Relaxed structures: Ag3In with Pb on 2 of 5 In sites

The cell and atoms relaxed within their starting symmetry. The learned potential PET-MAD chose the sites of any additives.

The crystal (Ag15In3Pb2), relaxed in r2SCAN:
{"group": "C2/m", "cell": {"a": 18.104, "b": 5.964, "c": 7.344, "beta": 106.15}, "sites": [["Ag", "2a", 0, 0, 0], ["Ag", "4f", 0.25, 0.25, 0.5], ["Ag", "4i", 0.0983, 0.5, 0.4008], ["Ag", "4i", 0.1962, 0, 0.7903], ["Ag", "8j", 0.0469, 0.2472, 0.699], ["Ag", "8j", 0.1451, 0.25, 0.1057], ["In", "2b", 0, 0.5, 0], ["In", "4i", 0.1006, 0, 0.4029], ["Pb", "4i", 0.2014, 0.5, 0.8095]]}
